Relaxed structures from a DFT study of these cases:
- Sn on Ga's site with added H near the interface of amorphous Al2O3 on amorphous InGa3Zn2O8
- Sn on Ga's site near the interface of amorphous Al2O3 on amorphous InGa3Zn2O8

They can include metastable forms and reference structures, such as a clean host or a free molecule. Learned potentials proposed many of the starting structures, and made any amorphous part.

A periodic cell (Al52Ga29In10O158SnZn20, charge +1), relaxed in r2SCAN:
270
Lattice="11 0 0 0 11 0 0 0 25.3497" pbc="T T T"
Ga 8.357 3.885 0.226
O 7.868 9.369 0.227
O 0.275 9.901 0.281
In 2.507 3.904 0.427
Zn 7.568 0.317 0.696
Zn 3.597 0.683 0.666
O 5.635 7.199 0.776
Ga 5.542 5.225 0.938
Ga 9.585 9.079 0.928
Ga 3.412 7.336 0.992
O 5.791 3.176 1.201
O 8.946 5.444 1.156
O 3.687 5.471 1.152
In 10.972 6.18 1.228
O 1.502 7.721 1.189
O 8.972 2.801 1.611
O 2.988 2.293 1.665
Zn 10.919 2.864 1.69
O 3.288 10.116 1.72
O 0.37 0.984 1.76
Zn 1.443 9.707 1.89
O 8.993 10.543 2.137
O 6.281 0.327 2.164
O 0.786 4.461 2.313
O 9.874 7.781 2.331
Ga 6.046 2.067 2.6
O 6.026 5.48 2.775
Zn 8.314 6.39 2.767
O 3.924 7.833 2.755
Ga 10.302 0.368 3.149
O 7.276 7.985 3.117
Ga 5.628 7.272 3.229
Zn 8.677 3.662 3.266
Ga 2.821 1.992 3.438
Ga 3.859 9.866 3.433
In 7.303 10.001 3.46
O 0.388 9.823 3.601
O 4.653 2.514 3.847
O 7.276 2.414 3.946
Zn 4.787 4.541 3.857
O 0.985 6.717 3.879
Ga 10.735 8.058 3.954
O 2.866 0.336 4.134
Ga 1.28 4.816 4.056
O 10.026 1.843 4.275
O 8.75 5.218 4.3
Zn 2.838 7.126 4.309
O 5.428 9.807 4.389
O 1.755 2.935 4.561
O 3.134 5.186 4.653
O 8.675 10.663 4.933
O 2.967 8.905 5.038
O 5.157 7.228 5.084
Zn 1.611 10.321 5.122
Ga 8.343 1.509 5.209
Ga 5.527 2.425 5.527
O 5.939 4.234 5.589
O 10.099 7.997 5.652
Zn 10.732 2.915 5.831
O 0.56 4.7 5.815
Ga 4.654 8.857 5.927
O 6.7 1.155 6.148
In 7.855 4.96 6.203
Zn 4.87 5.837 6.306
O 8.799 2.854 6.497
In 2.484 3.826 6.47
Zn 10.776 6.312 6.587
O 4.079 2.396 6.706
In 9.174 9.568 6.687
O 0.604 10.281 6.72
O 4.588 10.429 6.997
O 7.141 9.146 7.198
O 0.98 2.472 7.434
Ga 6.367 10.797 7.384
O 9.224 5.726 7.491
O 1.349 7.029 7.52
O 6.356 5.999 7.58
Zn 1.529 0.617 7.725
O 3.719 5.046 7.672
O 4.28 8.027 7.734
Ga 0.888 8.737 7.799
O 8.854 0.237 8.079
Ga 4.46 1.867 8.416
In 8.053 2.201 8.471
Zn 2.979 6.692 8.524
O 10.148 8.862 8.497
O 6.135 1.127 8.719
In 6.264 7.802 8.705
Ga 3.906 9.744 8.656
Ga 5.457 4.769 8.817
O 3.148 0.695 8.862
O 7.133 3.979 9.024
O 2.096 9.419 8.96
Ga 0.369 2.735 9.195
Zn 8.799 5.14 9.258
O 9.658 3.227 9.546
O 4.491 3.26 9.624
O 5.516 9.637 9.645
O 0.263 0.858 9.684
O 1.619 3.943 9.84
O 4.893 6.254 9.838
Ga 9.598 10.925 9.788
O 7.838 7.226 9.95
Ga 9.547 7.894 9.934
Zn 1.924 0.001 10.328
O 10.191 6.245 10.341
Zn 6.302 0.217 10.571
O 8.22 1.002 10.563
Ga 3.08 3.25 10.786
O 2.326 6.902 10.831
O 9.786 9.466 11.005
In 0.777 5.354 11.238
O 3.024 9.809 11.346
O 2.43 1.688 11.502
In 9.156 2.598 11.678
Zn 7.811 6.324 11.75
Sn 4.226 6.427 11.69
O 5.31 1.037 12.045
Ga 2.134 8.42 12.037
O 10.989 3.53 12.097
O 8.191 4.483 12.121
O 3.486 4.562 12.065
O 6.015 6.99 12.351
Zn 3.673 0.189 12.547
O 10.269 1.026 12.809
Ga 1.045 1.506 12.786
Ga 9.795 9.131 12.866
O 8.443 7.853 12.961
O 0.565 8.326 13.027
O 3.433 7.59 13.134
O 0.718 5.64 13.327
Ga 6.181 1.869 13.399
O 1.95 0.008 13.501
O 8.024 2.124 13.608
O 5.979 3.689 13.636
Ga 6.705 8.276 13.566
Zn 4.097 4.075 13.818
Al 7.826 4.104 13.815
O 6.544 10.069 13.783
Al 0.171 4.055 13.881
O 1.386 2.753 14.035
Al 0.706 7.059 14.32
O 9.688 10.024 14.463
Ga 9.431 0.943 14.586
O 9.526 4.037 14.586
O 7.483 5.626 14.767
O 4.189 5.714 15.009
Al 3.737 7.54 14.968
O 5.508 1.381 15.115
O 5.766 7.623 15.103
O 3.4 9.351 15.161
Al 2.023 10.485 15.163
O 2.078 6.837 15.349
O 10.324 7.286 15.342
Al 6.466 10.863 15.33
O 3.305 3.433 15.536
Al 5.873 5.791 15.62
Al 8.763 6.5 15.728
Al 1.492 2.508 15.821
O 0.835 4.3 15.823
O 8.061 0.392 15.914
O 10.55 1.918 15.867
Al 2.528 5.137 15.866
Al 9.963 9.004 15.978
O 0.696 9.666 16.046
O 2.322 0.961 16.061
O 8.275 8.226 16.09
Al 4.809 2.699 16.19
Al 9.824 3.572 16.378
O 5.842 4.131 16.471
O 5.77 9.813 16.538
Al 6.622 8.224 16.753
Al 4.104 9.401 16.806
O 9.019 5.191 16.924
O 8.135 2.881 16.957
O 4.07 7.662 17.002
O 6.717 6.38 17.175
Al 7.355 4.43 17.372
Al 8.025 1.222 17.487
O 2.637 5.299 17.61
O 4.374 1.953 17.682
O 2.935 10.221 17.7
O 1.611 2.592 17.768
Al 1.186 9.643 17.784
Al 2.742 1.049 17.939
Al 2.906 6.977 18.15
O 10.248 9.137 18.097
O 10.389 3.489 18.187
O 1.46 7.974 18.238
O 6.601 0.627 18.339
Al 1.273 4.346 18.375
O 9.432 0.839 18.486
Al 10.989 1.827 18.546
O 6.917 8.543 18.479
O 0.96 0.24 18.584
O 0.201 5.743 18.59
Al 7.323 6.84 18.943
Al 9.541 5.071 18.956
Al 10.822 7.449 18.962
O 7.585 4.793 19.089
O 9.07 6.878 19.078
Al 5.206 1.57 19.232
Al 9.534 10.27 19.348
Al 6.453 10.073 19.402
O 4.788 9.368 19.631
O 3.457 0.964 19.694
O 3.533 6.805 19.768
O 6.04 2.92 20.141
O 1.972 4.254 20.083
O 6.032 6.449 20.097
O 8.043 10.101 20.23
O 0.55 1.923 20.252
Al 1.07 0.172 20.48
Al 6.219 4.708 20.537
O 5.781 0.468 20.631
Al 4.979 7.846 20.625
O 2.179 9.753 20.593
O 9.865 4.712 20.676
O 0.258 7.509 20.681
Al 3.856 10.485 20.68
Al 3.023 5.511 20.833
O 10.524 10.341 20.772
Al 1.391 3.039 21.261
O 4.45 4.62 21.405
Al 6.652 1.818 21.492
Al 0.12 5.838 21.544
Al 1.803 8.162 21.536
O 6.324 8.612 21.591
O 1.876 6.264 21.933
O 3.673 8.197 21.881
Al 7.692 9.582 21.894
O 8.332 2.353 21.967
O 7.264 4.889 22.035
Al 8.949 4.218 22.145
O 1.09 0.423 22.274
O 2.769 2.458 22.267
O 0.492 3.993 22.4
O 3.994 10.927 22.49
Al 10.707 10.191 22.593
Al 4.21 3.405 22.675
O 9.179 9.065 22.719
O 7.186 0.114 22.848
O 5.701 2.469 22.849
O 9.853 6.037 22.775
Al 2.565 0.829 23.049
O 0.898 8.843 23.038
Al 8.532 1.377 23.462
Al 6.65 5.773 23.45
O 5.075 6.398 23.477
Al 4.284 7.919 23.484
Al 5.458 10.804 23.527
Al 9.316 7.481 23.551
O 10.026 0.484 23.88
O 9.316 3.758 23.941
O 7.648 7.119 24.046
Al 0.081 3.972 24.075
O 5.459 9.144 24.15
O 4.104 3.499 24.436
O 2.954 8.029 24.637
O 2.148 0.556 24.701
Al 5.756 2.596 24.767
O 6.694 4.58 24.827
Al 1.123 8.399 24.78
O 5.171 0.868 24.9
O 7.583 1.921 24.868
O 0.97 5.175 24.991
O 10.336 7.706 24.991
O 0.554 2.604 25.09
Al 6.65 8.198 25.078
Al 0.442 0.757 25.233

A periodic cell (Al52Ga29In10O158SnZn20, charge +1), relaxed in r2SCAN:
270
Lattice="11 0 0 0 11 0 0 0 25.3497" pbc="T T T"
Ga 8.356 3.844 0.23
O 7.872 9.351 0.234
O 0.283 9.89 0.29
In 2.504 3.878 0.44
Zn 7.549 0.292 0.668
Zn 3.616 0.646 0.652
O 5.646 7.183 0.813
Ga 5.538 5.196 0.932
Ga 9.59 9.052 0.932
Ga 3.405 7.313 1
O 5.807 3.133 1.209
O 8.961 5.396 1.161
O 3.687 5.451 1.157
In 10.976 6.15 1.218
O 1.499 7.7 1.192
O 8.958 2.752 1.63
O 0.392 0.982 1.749
O 3.013 2.258 1.659
Zn 10.901 2.857 1.683
O 3.306 10.098 1.735
Zn 1.466 9.665 1.886
O 6.274 0.264 2.143
O 9 10.5 2.158
O 0.814 4.429 2.301
O 9.875 7.737 2.324
Ga 6.022 1.998 2.596
O 6.032 5.421 2.763
Zn 8.322 6.334 2.773
O 3.923 7.807 2.766
Ga 10.337 0.329 3.109
O 7.283 7.933 3.125
Ga 5.633 7.213 3.196
Zn 8.62 3.573 3.287
Ga 2.82 1.932 3.422
In 7.3 9.95 3.447
Ga 3.869 9.825 3.453
O 0.394 9.775 3.591
O 4.649 2.438 3.853
Zn 4.8 4.477 3.856
O 1.009 6.677 3.875
Ga 10.747 8.006 3.939
O 7.244 2.276 3.99
O 2.855 0.286 4.146
Ga 1.306 4.775 4.053
O 10.015 1.724 4.291
O 8.732 5.136 4.295
Zn 2.857 7.082 4.334
O 5.434 9.803 4.429
O 1.757 2.879 4.543
O 3.15 5.131 4.664
O 8.558 10.571 5.027
O 5.184 7.159 5.062
O 2.987 8.87 5.057
Zn 1.603 10.263 5.125
Ga 8.349 1.42 5.253
Ga 5.541 2.352 5.534
O 5.931 4.159 5.555
O 10.067 7.901 5.618
Zn 10.766 2.841 5.775
O 0.572 4.632 5.797
Ga 4.683 8.776 5.929
In 7.85 4.877 6.199
O 6.738 1.192 6.349
Zn 4.845 5.771 6.304
O 8.848 2.801 6.478
In 2.493 3.717 6.477
Zn 10.745 6.215 6.558
O 4.101 2.281 6.721
In 9.177 9.445 6.695
O 0.547 10.192 6.692
O 4.719 10.264 7.137
O 7.173 9.01 7.327
O 0.97 2.381 7.382
O 1.325 6.962 7.426
O 9.206 5.663 7.494
O 6.359 5.814 7.546
Ga 6.502 10.713 7.462
O 4.247 7.838 7.632
Zn 1.469 0.523 7.723
O 3.719 4.936 7.69
Ga 0.857 8.65 7.772
O 8.727 0.145 8.098
Ga 4.447 1.683 8.42
In 8.077 2.166 8.429
Zn 2.898 6.559 8.461
O 10.143 8.821 8.516
Ga 3.851 9.498 8.648
In 6.321 7.564 8.66
O 3.113 0.538 8.814
O 6.075 0.872 8.901
Ga 5.437 4.61 8.855
O 2.039 9.323 8.949
Ga 0.365 2.716 9.143
O 7.124 3.853 9.06
Zn 8.876 5.125 9.304
O 9.662 3.214 9.517
O 0.223 0.808 9.591
O 4.496 3.088 9.627
O 1.635 3.897 9.714
Ga 9.582 10.875 9.777
O 5.055 6.101 9.884
O 7.969 7.08 9.925
Ga 9.666 7.817 9.987
O 5.1 8.895 9.96
O 10.434 6.219 10.331
Zn 1.888 10.963 10.293
O 8.291 1.06 10.577
O 2.425 7.086 10.704
Zn 6.409 0.717 10.806
Ga 3.048 3.202 10.756
O 9.798 9.456 11.013
In 1.064 5.335 11.277
Sn 4.449 7.385 11.262
O 2.339 1.629 11.43
O 2.969 9.825 11.387
In 9.18 2.684 11.683
Zn 7.814 6.408 11.811
O 3.095 4.544 11.978
O 0.047 3.521 12.079
O 8.216 4.563 12.113
Ga 2.04 8.451 12.077
O 5.206 1.186 12.151
O 6.108 7.28 12.31
Zn 3.57 0.259 12.555
O 10.208 1.067 12.822
Ga 0.986 1.587 12.759
Ga 9.809 9.229 12.899
O 3.482 7.701 13.041
O 8.511 7.92 13.03
O 0.53 8.373 13.085
O 0.63 5.699 13.326
O 1.866 0.066 13.504
Ga 6.109 2.037 13.491
Zn 4.098 4.435 13.547
O 7.963 2.226 13.588
O 5.944 3.856 13.635
Ga 6.796 8.424 13.623
Al 7.834 4.185 13.806
O 6.579 10.211 13.79
Al 0.16 4.096 13.871
O 1.334 2.775 14.057
Al 0.653 7.084 14.355
O 9.7 10.098 14.505
Ga 9.431 1.013 14.617
O 9.52 4.054 14.579
O 7.506 5.71 14.754
Al 3.751 7.612 14.873
O 4.207 5.803 14.976
O 5.78 7.712 15.084
O 3.386 9.416 15.13
O 5.487 1.487 15.164
Al 2.002 10.555 15.159
O 2.098 6.894 15.279
Al 6.458 10.975 15.349
O 10.325 7.344 15.432
O 3.27 3.532 15.51
Al 5.885 5.864 15.59
Al 1.53 2.585 15.82
O 0.814 4.364 15.837
Al 2.54 5.198 15.835
Al 8.739 6.587 15.775
O 8.054 0.482 15.924
O 10.54 1.959 15.911
Al 9.968 9.074 16.021
O 2.343 1.021 16.06
O 8.258 8.326 16.085
O 0.705 9.726 16.065
Al 4.756 2.829 16.182
Al 9.841 3.631 16.377
O 5.838 4.224 16.465
O 5.756 9.895 16.526
Al 6.6 8.302 16.748
Al 4.093 9.459 16.766
O 9.021 5.244 16.925
O 8.133 2.946 16.971
O 4.089 7.727 16.995
O 6.748 6.457 17.149
Al 7.353 4.49 17.365
Al 8.029 1.294 17.501
O 2.635 5.371 17.586
O 4.371 2.056 17.685
O 2.956 10.278 17.703
O 1.617 2.644 17.769
Al 1.21 9.698 17.789
Al 2.757 1.112 17.93
Al 2.925 7.037 18.139
O 10.244 9.189 18.094
O 10.394 3.542 18.191
O 1.47 8.027 18.238
O 6.598 0.686 18.337
Al 1.277 4.403 18.352
O 9.427 0.887 18.504
Al 10.993 1.874 18.532
O 6.906 8.607 18.474
O 0.966 0.285 18.586
O 0.205 5.796 18.594
Al 9.543 5.122 18.944
Al 7.325 6.903 18.932
Al 10.829 7.5 18.955
O 7.578 4.86 19.082
O 9.073 6.935 19.067
Al 5.21 1.638 19.221
Al 6.452 10.139 19.394
Al 9.527 10.313 19.351
O 3.473 1.017 19.686
O 4.804 9.416 19.666
O 3.539 6.849 19.764
O 6.048 2.982 20.135
O 1.98 4.292 20.067
O 6.041 6.507 20.099
O 0.55 1.957 20.249
O 8.036 10.123 20.236
Al 1.062 0.208 20.479
Al 6.231 4.765 20.532
O 5.796 0.531 20.63
Al 4.983 7.89 20.642
O 2.188 9.793 20.595
O 9.859 4.753 20.664
O 0.259 7.554 20.678
Al 3.857 10.543 20.672
Al 3.026 5.548 20.821
O 10.521 10.369 20.774
Al 1.399 3.076 21.245
O 4.453 4.664 21.413
Al 6.653 1.884 21.479
Al 0.115 5.875 21.525
Al 1.81 8.19 21.532
O 6.313 8.631 21.65
O 1.868 6.285 21.922
O 3.67 8.198 21.899
Al 7.697 9.592 21.898
O 8.338 2.369 21.97
O 7.273 4.912 22.037
Al 8.969 4.248 22.147
O 1.091 0.446 22.276
O 2.772 2.489 22.265
O 0.475 4.003 22.387
O 4.002 10.95 22.483
Al 10.713 10.2 22.59
Al 4.212 3.44 22.679
O 9.186 9.067 22.717
O 5.707 2.504 22.849
O 9.853 6.051 22.767
O 7.199 0.106 22.869
Al 2.571 0.853 23.043
O 0.907 8.86 23.041
Al 8.532 1.368 23.45
Al 6.655 5.768 23.465
O 5.082 6.397 23.524
Al 4.284 7.916 23.497
Al 5.468 10.787 23.514
Al 9.311 7.487 23.551
O 10.03 0.481 23.882
O 9.321 3.775 23.947
Al 0.088 3.969 24.067
O 7.652 7.111 24.065
O 5.445 9.141 24.183
O 4.105 3.496 24.446
O 2.951 8.017 24.649
O 2.16 0.554 24.695
Al 5.759 2.59 24.762
O 6.692 4.561 24.835
Al 1.124 8.39 24.776
O 5.189 0.859 24.886
O 7.596 1.921 24.865
O 0.985 5.165 24.984
O 10.34 7.697 24.988
O 0.552 2.598 25.088
Al 6.642 8.184 25.092
Al 0.453 0.748 25.225

A periodic cell (Al52Ga29In10O158SnZn20, net moment 1 μB), relaxed in r2SCAN:
270
Lattice="11 0 0 0 11 0 0 0 25.3497" pbc="T T T"
Ga 8.359 3.9 0.222
O 7.873 9.374 0.207
O 0.279 9.901 0.272
In 2.502 3.903 0.435
Zn 7.588 0.327 0.703
Zn 3.598 0.675 0.671
O 5.608 7.194 0.723
Ga 5.536 5.226 0.939
Ga 9.586 9.08 0.921
Ga 3.428 7.343 0.985
O 3.681 5.471 1.143
O 8.953 5.458 1.136
O 5.787 3.181 1.195
In 10.985 6.184 1.238
O 1.511 7.725 1.179
O 8.973 2.809 1.595
O 2.99 2.284 1.659
Zn 10.918 2.854 1.698
O 3.292 10.093 1.702
O 0.364 0.974 1.762
Zn 1.44 9.711 1.892
O 8.995 10.549 2.118
O 6.28 0.33 2.151
O 0.804 4.45 2.294
O 9.874 7.787 2.32
Ga 6.045 2.071 2.596
O 6.022 5.492 2.767
Zn 8.31 6.389 2.755
O 3.933 7.822 2.754
O 7.268 7.995 3.061
Ga 10.291 0.362 3.165
Zn 8.699 3.65 3.272
Ga 5.632 7.275 3.266
Ga 2.826 1.99 3.437
Ga 3.859 9.851 3.422
In 7.303 10.006 3.456
O 0.389 9.819 3.598
O 4.654 2.511 3.841
O 0.976 6.71 3.835
O 7.285 2.42 3.925
Zn 4.793 4.542 3.864
Ga 10.729 8.054 3.95
Ga 1.284 4.807 4.046
O 2.864 0.323 4.11
O 10.018 1.874 4.253
O 8.746 5.226 4.283
Zn 2.822 7.124 4.301
O 5.43 9.786 4.371
O 1.76 2.936 4.552
O 3.131 5.196 4.64
O 8.708 10.674 4.897
O 2.975 8.897 5.027
O 5.185 7.223 5.102
Zn 1.62 10.316 5.126
Ga 8.335 1.514 5.201
Ga 5.511 2.419 5.535
O 5.932 4.228 5.579
O 10.085 7.987 5.641
Zn 10.716 2.922 5.839
O 0.55 4.705 5.796
Ga 4.663 8.854 5.931
O 6.686 1.128 6.106
In 7.853 4.969 6.193
Zn 4.866 5.83 6.318
O 8.779 2.859 6.489
In 2.471 3.832 6.479
Zn 10.774 6.312 6.59
O 4.061 2.391 6.703
In 9.175 9.571 6.678
O 0.604 10.274 6.717
O 4.59 10.431 6.988
O 7.135 9.141 7.167
O 0.963 2.478 7.424
Ga 6.373 10.798 7.385
O 9.227 5.717 7.491
O 1.351 7.03 7.507
O 6.365 5.987 7.579
Zn 1.522 0.625 7.716
O 3.716 5.046 7.678
O 4.283 8.024 7.725
Ga 0.889 8.736 7.807
O 8.832 0.237 8.069
Ga 4.449 1.868 8.416
In 8.052 2.214 8.478
Zn 2.977 6.696 8.53
O 10.145 8.866 8.501
Ga 3.907 9.744 8.648
O 6.134 1.14 8.704
In 6.271 7.802 8.696
Ga 5.464 4.767 8.832
O 3.141 0.687 8.859
O 2.103 9.398 8.972
O 7.137 3.986 9.073
Ga 0.366 2.733 9.194
Zn 8.797 5.145 9.262
O 9.658 3.232 9.553
O 4.49 3.256 9.629
O 5.523 9.646 9.628
O 0.258 0.853 9.676
O 1.618 3.941 9.839
O 4.897 6.264 9.835
Ga 9.59 10.919 9.778
Ga 9.549 7.897 9.941
O 7.836 7.235 9.956
Zn 1.914 10.987 10.322
O 10.178 6.243 10.36
Zn 6.305 0.221 10.563
O 8.216 1.001 10.565
Ga 3.076 3.249 10.789
O 2.323 6.906 10.835
O 9.789 9.467 11.016
In 0.781 5.356 11.235
O 3.027 9.813 11.354
O 2.425 1.685 11.508
In 9.149 2.6 11.673
Zn 7.817 6.322 11.747
Sn 4.229 6.429 11.69
O 5.315 1.04 12.05
Ga 2.133 8.421 12.036
O 10.987 3.527 12.101
O 8.191 4.482 12.143
O 3.48 4.562 12.072
O 6.021 6.986 12.364
Zn 3.666 0.204 12.538
O 10.263 1.033 12.826
Ga 1.04 1.51 12.786
Ga 9.798 9.128 12.871
O 8.452 7.843 12.986
O 0.571 8.331 13.048
O 3.429 7.59 13.144
O 0.72 5.637 13.339
Ga 6.182 1.869 13.404
O 1.947 0.017 13.51
O 8.023 2.126 13.632
Ga 6.709 8.273 13.568
O 5.978 3.687 13.666
Zn 4.094 4.077 13.816
Al 7.827 4.098 13.831
O 6.55 10.064 13.797
Al 0.164 4.053 13.872
O 1.373 2.753 14.048
Al 0.713 7.058 14.326
O 9.687 10.023 14.473
Ga 9.431 0.944 14.593
O 9.531 4.042 14.603
O 7.484 5.616 14.79
O 4.188 5.712 15.023
Al 3.737 7.539 14.969
O 5.509 1.378 15.127
O 5.769 7.62 15.114
O 3.398 9.349 15.173
Al 2.022 10.485 15.165
Al 6.468 10.862 15.338
O 2.079 6.834 15.364
O 10.333 7.283 15.356
O 3.303 3.43 15.542
Al 5.871 5.789 15.629
Al 8.771 6.497 15.73
Al 1.489 2.506 15.829
O 8.062 0.389 15.927
O 10.55 1.915 15.89
O 0.836 4.295 15.856
Al 2.531 5.134 15.873
Al 9.965 9.001 15.977
O 2.32 0.958 16.07
O 8.28 8.219 16.104
O 0.696 9.667 16.055
Al 4.81 2.699 16.192
Al 9.834 3.576 16.386
O 5.838 4.131 16.489
O 5.771 9.812 16.547
Al 6.622 8.221 16.757
Al 4.105 9.4 16.814
O 9.023 5.195 16.938
O 8.139 2.885 16.965
O 4.074 7.662 17.014
O 6.713 6.377 17.189
Al 7.357 4.433 17.376
Al 8.025 1.225 17.492
O 2.643 5.298 17.619
O 4.374 1.952 17.686
O 2.937 10.22 17.71
O 1.614 2.588 17.779
Al 1.188 9.643 17.79
Al 2.744 1.048 17.942
O 10.251 9.137 18.109
O 10.393 3.491 18.197
Al 2.906 6.976 18.153
O 1.462 7.974 18.245
O 6.602 0.627 18.345
Al 1.267 4.348 18.367
O 9.432 0.843 18.492
Al 10.99 1.827 18.545
O 6.918 8.543 18.485
O 0.957 0.238 18.589
O 0.2 5.748 18.589
Al 7.323 6.84 18.948
Al 9.542 5.074 18.958
Al 10.821 7.452 18.966
O 7.586 4.792 19.096
O 9.069 6.88 19.091
Al 5.207 1.566 19.233
Al 6.453 10.069 19.408
Al 9.537 10.274 19.351
O 4.785 9.367 19.627
O 3.456 0.964 19.698
O 3.532 6.806 19.773
O 6.045 2.914 20.139
O 1.963 4.259 20.081
O 6.029 6.446 20.099
O 8.046 10.109 20.23
O 0.546 1.923 20.255
Al 1.068 0.174 20.483
Al 6.218 4.704 20.535
O 5.779 0.464 20.632
Al 4.979 7.845 20.624
O 2.174 9.754 20.59
O 9.87 4.71 20.677
O 0.26 7.507 20.685
Al 3.852 10.48 20.681
Al 3.022 5.508 20.831
O 10.523 10.343 20.777
Al 1.389 3.042 21.26
O 4.446 4.607 21.39
Al 6.653 1.813 21.492
Al 0.123 5.836 21.548
Al 1.804 8.165 21.536
O 6.33 8.619 21.573
O 1.881 6.266 21.935
O 3.674 8.214 21.876
Al 7.695 9.587 21.893
O 8.334 2.354 21.962
O 7.265 4.887 22.031
Al 8.949 4.219 22.143
O 1.091 0.424 22.276
O 2.766 2.46 22.265
O 0.495 3.997 22.402
O 3.991 10.932 22.487
Al 10.707 10.193 22.597
Al 4.208 3.405 22.673
O 9.18 9.065 22.717
O 7.185 0.12 22.84
O 5.7 2.47 22.844
O 9.849 6.038 22.771
O 0.9 8.845 23.035
Al 2.565 0.832 23.051
Al 6.647 5.775 23.443
O 5.073 6.396 23.419
Al 8.533 1.385 23.462
Al 4.287 7.919 23.476
Al 5.457 10.811 23.523
Al 9.316 7.482 23.551
O 10.024 0.486 23.877
O 9.316 3.753 23.933
O 7.645 7.123 24.036
Al 0.081 3.97 24.078
O 5.463 9.147 24.133
O 4.1 3.503 24.431
O 2.957 8.026 24.625
O 2.149 0.557 24.701
Al 5.753 2.599 24.767
O 6.692 4.586 24.82
Al 1.128 8.398 24.778
O 5.161 0.873 24.891
O 7.577 1.923 24.862
O 0.968 5.176 24.986
O 10.34 7.707 24.983
O 0.552 2.599 25.088
Al 6.651 8.206 25.071
Al 0.444 0.756 25.239
